Relaxed crystal structures

Sr2IrN2 (I4/mmm), relaxed in r2SCAN:
{"group": "I4/mmm", "cell": {"a": 3.904, "c": 12.531}, "sites": [["Sr", "4e", 0, 0, 0.3556], ["Ir", "2a", 0, 0, 0], ["N", "4e", 0, 0, 0.1474]]}

Mg5Ta3N8 (R-3m), relaxed in r2SCAN:
{"group": "R-3m", "cell": {"a": 6.152, "c": 15.166}, "sites": [["Mg", "3a", 0, 0, 0], ["Mg", "3b", 0, 0, 0.5], ["Mg", "9d", 0.5, 0, 0.5], ["Ta", "9e", 0.5, 0, 0], ["N", "6c", 0, 0, 0.2537], ["N", "18h", 0.1614, 0.8386, 0.5884]]}

La2RuN3 (Immm), relaxed in r2SCAN:
{"group": "Immm", "cell": {"a": 3.692, "b": 3.88, "c": 13.012}, "sites": [["La", "4i", 0, 0, 0.352], ["Ru", "2a", 0, 0, 0], ["N", "2d", 0.5, 0, 0.5], ["N", "4i", 0, 0, 0.1605]]}
